Relaxed structures: R-3c Cr2O3(0001) on P63mc CuI(0001)B

3 cells of Cr2O3(0001) on 4 of CuI(0001)B, with [1-100] along [11-20]; the film is strained by −1.5% and −1.5% in the plane and +1.1% along its normal. The learned potential PET-MAD placed the film on the substrate, for up to three pairs of terminations. DFT then relaxed up to 6 Å on each side of the interface, with the rest of the substrate held and the rest of the film rigid, and the same atoms of each slab alone.

The interface (48 Cr, 28 Cu, 28 I and 72 O atoms), relaxed in r2SCAN+rVV10:
176
Lattice="8.4318 0 0 4.2159 7.3022 0 0 0 53.76" pbc="T T F"
I 3.817 5.125 6.628
I 5.931 1.347 6.732
I 1.672 1.496 6.693
I 8.14 5.173 6.738
Cu 3.86 2.712 7.504
Cu 5.928 6.301 7.505
Cu 7.86 2.782 7.599
Cu 2.38 1.059 9.109
Cu 4.3 4.826 9.107
Cu 6.548 1.192 9.196
Cu 8.582 4.706 9.2
I 8.593 2.35 10.3
I 4.316 2.417 10.277
I 6.393 6.011 10.279
I 10.593 6.067 10.261
Cu 4.216 2.434 12.864
Cu 8.432 2.434 12.864
Cu 6.324 6.085 12.864
Cu 10.54 6.085 12.864
I 2.108 1.217 13.763
I 6.324 1.217 13.763
I 4.216 4.868 13.763
I 8.432 4.868 13.763
Cu 2.108 1.217 16.346
Cu 6.324 1.217 16.346
Cu 4.216 4.868 16.346
Cu 8.432 4.868 16.346
I 4.216 2.434 17.245
I 8.432 2.434 17.245
I 6.324 6.085 17.245
I 10.54 6.085 17.245
Cu 4.216 2.434 19.828
Cu 8.432 2.434 19.828
Cu 6.324 6.085 19.828
Cu 10.54 6.085 19.828
I 2.108 1.217 20.727
I 6.324 1.217 20.727
I 4.216 4.868 20.727
I 8.432 4.868 20.727
Cu 2.108 1.217 23.31
Cu 6.324 1.217 23.31
Cu 4.216 4.868 23.31
Cu 8.432 4.868 23.31
I 8.429 2.427 24.138
I 4.23 2.432 24.177
I 10.546 6.082 24.164
I 6.319 6.085 24.254
Cu 8.351 2.38 26.697
Cu 10.671 6.05 26.738
Cu 4.42 2.436 26.752
Cu 6.333 6.095 26.975
I 2.175 1.334 27.533
I 8.524 4.817 27.513
I 6.407 1.125 27.726
I 4.257 4.802 27.739
Cu 6.322 7.009 29.421
Cr 3.655 2.372 30.28
Cr 7.925 4.71 30.313
Cr 11.983 7.195 30.316
O 0.89 0.65 30.908
O 3.572 0.657 30.906
O 7.8 3.036 30.929
O 5.133 3.138 30.938
O 2.193 3.213 30.904
O 9.358 5.594 30.934
O 6.449 5.662 30.886
O 6.388 0.791 30.991
O 3.601 5.525 30.965
Cr 9.267 2.317 31.936
Cr 5.053 4.769 31.947
Cr 9.239 7.201 31.965
Cr 10.669 4.763 32.148
Cr 6.449 2.334 32.172
Cr 6.452 7.202 32.21
O 5.055 1.425 33.235
O 2.149 1.554 33.223
O 7.942 1.575 33.222
O 9.277 3.842 33.208
O 3.729 4.018 33.215
O 6.369 4 33.219
O 5.067 6.291 33.232
O 7.922 6.445 33.236
O 10.565 6.418 33.228
Cr 3.646 2.337 34.199
Cr 7.864 4.757 34.198
Cr 12.068 7.196 34.196
Cr 9.264 2.327 34.542
Cr 5.051 4.765 34.546
Cr 9.263 7.198 34.549
O 0.733 0.648 35.521
O 6.555 0.649 35.52
O 3.642 0.822 35.52
O 2.339 3.083 35.52
O 4.949 3.082 35.521
O 7.858 3.256 35.52
O 6.555 5.517 35.52
O 9.165 5.516 35.521
O 3.642 5.69 35.52
Cr 6.454 2.33 36.494
Cr 10.67 4.764 36.494
Cr 6.454 7.198 36.494
Cr 3.644 2.33 36.845
Cr 7.86 4.764 36.845
Cr 12.076 7.198 36.845
O 2.24 1.403 37.818
O 5.149 1.577 37.818
O 7.758 1.575 37.818
O 6.456 3.837 37.818
O 3.542 4.009 37.818
O 9.365 4.011 37.818
O 10.672 6.271 37.818
O 5.149 6.445 37.818
O 7.758 6.443 37.818
Cr 9.264 2.329 38.788
Cr 5.048 4.763 38.788
Cr 9.264 7.197 38.788
Cr 6.454 2.329 39.143
Cr 10.67 4.763 39.143
Cr 6.454 7.198 39.143
O 3.744 0.649 40.113
O 6.354 0.648 40.114
O 0.831 0.822 40.113
O 2.138 3.082 40.114
O 7.96 3.083 40.113
O 5.047 3.256 40.113
O 3.744 5.517 40.113
O 6.354 5.516 40.114
O 9.263 5.69 40.113
Cr 3.644 2.33 41.086
Cr 7.86 4.764 41.086
Cr 12.075 7.198 41.086
Cr 9.265 2.33 41.437
Cr 5.05 4.764 41.437
Cr 9.265 7.198 41.437
O 7.861 1.403 42.41
O 2.339 1.577 42.41
O 4.948 1.575 42.41
O 3.645 3.837 42.41
O 6.554 4.011 42.41
O 9.164 4.009 42.41
O 7.861 6.271 42.41
O 4.948 6.443 42.41
O 10.77 6.445 42.41
Cr 6.453 2.329 43.276
Cr 10.669 4.763 43.276
Cr 6.453 7.197 43.276
Cr 3.643 2.329 43.832
Cr 7.859 4.764 43.832
Cr 12.075 7.198 43.832
O 3.548 0.643 44.704
O 0.937 0.657 44.702
O 6.446 0.822 44.702
O 5.153 3.091 44.702
O 7.764 3.077 44.704
O 2.23 3.256 44.702
O 3.548 5.511 44.704
O 9.369 5.525 44.702
O 6.446 5.69 44.702
Cr 9.265 2.33 45.718
Cr 5.049 4.764 45.718
Cr 9.265 7.198 45.718
Cr 6.455 2.331 46.051
Cr 10.67 4.765 46.051
Cr 6.454 7.199 46.051
O 5.127 1.404 46.992
O 2.1 1.511 46.992
O 7.921 1.643 46.991
O 9.343 3.838 46.992
O 6.316 3.945 46.992
O 3.705 4.077 46.991
O 5.127 6.272 46.992
O 10.532 6.379 46.992
O 7.921 6.511 46.991
Cr 3.644 2.329 47.183
Cr 7.86 4.763 47.183
Cr 12.076 7.198 47.183

The strained slab of R-3c Cr2O3(0001) alone (48 Cr and 72 O atoms), relaxed in r2SCAN+rVV10:
120
Lattice="8.4318 0 0 4.2159 7.3022 0 0 0 30.24" pbc="T T F"
Cr 3.663 2.325 6.593
Cr 7.879 4.759 6.593
Cr 12.095 7.193 6.593
O 3.614 0.612 7.076
O 0.955 0.705 7.076
O 6.42 0.79 7.075
O 7.83 3.046 7.076
O 5.171 3.139 7.076
O 2.204 3.224 7.075
O 3.614 5.48 7.076
O 9.387 5.573 7.076
O 6.419 5.659 7.075
Cr 9.284 2.325 8.11
Cr 5.068 4.759 8.11
Cr 9.284 7.193 8.11
Cr 6.473 2.325 8.313
Cr 10.689 4.759 8.313
Cr 6.473 7.193 8.313
O 5.079 1.42 9.376
O 2.171 1.551 9.377
O 7.955 1.572 9.377
O 9.295 3.854 9.376
O 3.739 4.006 9.377
O 6.386 3.985 9.377
O 5.079 6.288 9.376
O 7.955 6.44 9.377
O 10.602 6.419 9.377
Cr 3.663 2.326 10.356
Cr 7.879 4.76 10.356
Cr 12.095 7.194 10.356
Cr 9.284 2.326 10.698
Cr 5.068 4.76 10.698
Cr 9.284 7.194 10.698
O 0.753 0.645 11.676
O 6.575 0.646 11.675
O 3.662 0.819 11.674
O 2.359 3.08 11.675
O 4.968 3.079 11.676
O 7.878 3.254 11.674
O 6.575 5.515 11.675
O 9.184 5.513 11.676
O 3.662 5.688 11.674
Cr 6.474 2.327 12.648
Cr 10.69 4.761 12.648
Cr 6.474 7.195 12.648
Cr 3.664 2.327 12.999
Cr 7.88 4.761 12.999
Cr 12.096 7.195 12.999
O 2.26 1.4 13.972
O 5.169 1.574 13.972
O 7.778 1.572 13.972
O 6.476 3.834 13.972
O 3.562 4.006 13.972
O 9.385 4.008 13.972
O 10.692 6.268 13.972
O 5.169 6.442 13.972
O 7.778 6.441 13.972
Cr 9.284 2.326 14.943
Cr 5.068 4.76 14.943
Cr 9.284 7.194 14.943
Cr 6.474 2.327 15.297
Cr 10.69 4.761 15.297
Cr 6.474 7.195 15.297
O 3.764 0.646 16.267
O 6.374 0.645 16.268
O 0.851 0.819 16.267
O 2.158 3.079 16.268
O 7.98 3.08 16.267
O 5.067 3.254 16.267
O 3.764 5.515 16.267
O 6.374 5.513 16.268
O 9.283 5.688 16.267
Cr 3.663 2.327 17.241
Cr 7.879 4.761 17.241
Cr 12.095 7.195 17.241
Cr 9.285 2.327 17.592
Cr 5.069 4.761 17.592
Cr 9.285 7.195 17.592
O 7.881 1.4 18.565
O 2.358 1.574 18.565
O 4.968 1.572 18.565
O 3.665 3.834 18.565
O 6.574 4.008 18.565
O 9.183 4.006 18.565
O 7.881 6.268 18.565
O 4.968 6.441 18.565
O 10.79 6.442 18.565
Cr 6.473 2.326 19.43
Cr 10.689 4.76 19.43
Cr 6.473 7.194 19.43
Cr 3.663 2.327 19.987
Cr 7.879 4.761 19.987
Cr 12.095 7.195 19.987
O 3.568 0.64 20.858
O 0.957 0.654 20.857
O 6.466 0.82 20.856
O 5.173 3.088 20.857
O 7.784 3.074 20.858
O 2.25 3.254 20.856
O 3.568 5.508 20.858
O 9.389 5.522 20.857
O 6.466 5.688 20.856
Cr 9.285 2.327 21.872
Cr 5.069 4.761 21.872
Cr 9.285 7.195 21.872
Cr 6.474 2.328 22.206
Cr 10.69 4.762 22.206
Cr 6.474 7.196 22.206
O 5.147 1.401 23.146
O 2.12 1.508 23.146
O 7.941 1.64 23.145
O 9.363 3.835 23.146
O 6.336 3.942 23.146
O 3.725 4.074 23.145
O 5.147 6.269 23.146
O 10.552 6.376 23.146
O 7.941 6.509 23.145
Cr 3.664 2.327 23.338
Cr 7.88 4.761 23.338
Cr 12.096 7.195 23.338

The interface (48 Cr, 28 Cu, 28 I and 72 O atoms), relaxed in r2SCAN+rVV10:
176
Lattice="8.4318 0 0 4.2159 7.3022 0 0 0 57.6" pbc="T T F"
I 6.342 1.412 6.797
Cu 6.3 1.757 9.218
I 10.525 6.576 10.165
I 6.313 6.714 10.191
I 4.255 2.998 10.285
I 8.364 2.994 10.283
Cu 2.092 1.886 11.18
Cu 4.23 5.512 11.17
Cu 8.395 5.503 11.173
Cu 4.191 2.332 12.745
Cu 8.457 2.336 12.745
Cu 6.322 5.991 12.682
Cu 10.542 6.076 12.676
I 2.108 1.217 13.85
I 6.324 1.217 13.85
I 4.216 4.868 13.85
I 8.432 4.868 13.85
Cu 2.108 1.217 16.433
Cu 6.324 1.217 16.433
Cu 4.216 4.868 16.433
Cu 8.432 4.868 16.433
I 4.216 2.434 17.332
I 8.432 2.434 17.332
I 6.324 6.085 17.332
I 10.54 6.085 17.332
Cu 4.216 2.434 19.915
Cu 8.432 2.434 19.915
Cu 6.324 6.085 19.915
Cu 10.54 6.085 19.915
I 2.108 1.217 20.814
I 6.324 1.217 20.814
I 4.216 4.868 20.814
I 8.432 4.868 20.814
Cu 2.108 1.217 23.397
Cu 6.324 1.217 23.397
Cu 4.216 4.868 23.397
Cu 8.432 4.868 23.397
I 4.216 2.434 24.296
I 8.432 2.434 24.296
I 6.324 6.085 24.296
I 10.54 6.085 24.296
Cu 4.218 2.43 26.867
Cu 8.434 2.423 26.875
Cu 6.325 6.078 26.867
Cu 10.52 6.087 26.882
I 2.123 1.207 27.728
I 4.213 4.87 27.742
I 6.321 1.221 27.761
I 8.424 4.861 27.762
Cu 6.221 2.188 30.145
Cu 4.979 4.438 30.141
Cu 7.544 4.445 30.143
Cu 2.203 1.164 30.284
I 8.505 2.367 31.213
I 4.097 2.451 31.451
I 6.281 6.176 31.453
Cr 8.583 2.407 34.116
Cr 4.375 4.842 34.059
Cr 8.602 7.265 34.121
O 7.125 1.503 34.606
O 1.669 1.591 34.596
O 4.323 1.669 34.625
O 2.925 3.944 34.596
O 5.875 4.025 34.587
O 8.54 4.123 34.603
O 7.141 6.382 34.623
O 10.113 6.45 34.578
O 4.329 6.547 34.593
Cr 5.779 2.41 35.633
Cr 9.999 4.836 35.627
Cr 5.775 7.277 35.634
Cr 2.967 2.406 35.84
Cr 7.181 4.839 35.837
Cr 11.402 7.269 35.832
O 2.875 0.749 36.904
O 8.661 0.726 36.897
O 5.791 0.875 36.896
O 4.448 3.161 36.9
O 7.095 3.181 36.899
O 10.003 3.312 36.896
O 8.666 5.594 36.894
O 11.312 5.612 36.897
O 5.787 5.746 36.898
Cr 8.587 2.406 37.876
Cr 4.371 4.84 37.875
Cr 8.587 7.274 37.875
Cr 5.776 2.405 38.219
Cr 9.992 4.841 38.217
Cr 5.776 7.274 38.22
O 4.37 1.479 39.196
O 1.461 1.653 39.197
O 7.283 1.652 39.196
O 8.585 3.913 39.196
O 3.067 4.086 39.196
O 5.676 4.087 39.197
O 4.37 6.347 39.196
O 7.283 6.52 39.196
O 9.892 6.521 39.197
Cr 2.966 2.405 40.169
Cr 7.182 4.839 40.169
Cr 11.398 7.273 40.169
Cr 8.588 2.405 40.52
Cr 4.372 4.839 40.52
Cr 8.588 7.273 40.52
O 5.877 0.724 41.493
O 8.486 0.726 41.493
O 2.968 0.898 41.493
O 4.27 3.16 41.493
O 10.093 3.158 41.493
O 7.184 3.332 41.493
O 5.877 5.592 41.493
O 8.486 5.594 41.493
O 11.4 5.767 41.493
Cr 5.776 2.406 42.464
Cr 9.992 4.84 42.464
Cr 5.776 7.274 42.464
Cr 2.966 2.405 42.819
Cr 7.182 4.84 42.819
Cr 11.398 7.274 42.819
O 1.559 1.479 43.788
O 4.472 1.652 43.789
O 7.082 1.653 43.789
O 5.775 3.913 43.788
O 2.866 4.087 43.789
O 8.688 4.086 43.789
O 9.991 6.347 43.788
O 4.472 6.52 43.789
O 7.082 6.521 43.789
Cr 8.587 2.405 44.762
Cr 4.372 4.839 44.762
Cr 8.587 7.273 44.762
Cr 5.777 2.405 45.113
Cr 9.993 4.839 45.113
Cr 5.777 7.273 45.113
O 3.066 0.724 46.086
O 5.675 0.726 46.086
O 8.589 0.898 46.086
O 7.282 3.158 46.086
O 9.891 3.16 46.086
O 4.373 3.332 46.086
O 5.675 5.594 46.086
O 11.498 5.592 46.086
O 8.589 5.767 46.086
Cr 2.965 2.406 46.951
Cr 7.181 4.84 46.951
Cr 11.397 7.274 46.951
Cr 8.587 2.405 47.508
Cr 4.371 4.839 47.508
Cr 8.587 7.274 47.508
O 7.173 1.479 48.377
O 1.665 1.644 48.378
O 4.276 1.658 48.379
O 2.958 3.913 48.377
O 5.88 4.078 48.378
O 8.492 4.092 48.379
O 7.173 6.347 48.377
O 4.276 6.526 48.379
O 10.096 6.513 48.378
Cr 5.777 2.405 49.393
Cr 9.993 4.839 49.393
Cr 5.777 7.273 49.393
Cr 2.966 2.404 49.727
Cr 7.182 4.838 49.727
Cr 11.398 7.272 49.727
O 8.649 0.658 50.666
O 2.828 0.79 50.667
O 5.855 0.897 50.667
O 4.433 3.092 50.666
O 7.044 3.224 50.667
O 10.07 3.331 50.667
O 8.649 5.526 50.666
O 11.26 5.658 50.667
O 5.855 5.766 50.667
Cr 8.588 2.405 50.859
Cr 4.372 4.84 50.859
Cr 8.588 7.274 50.859
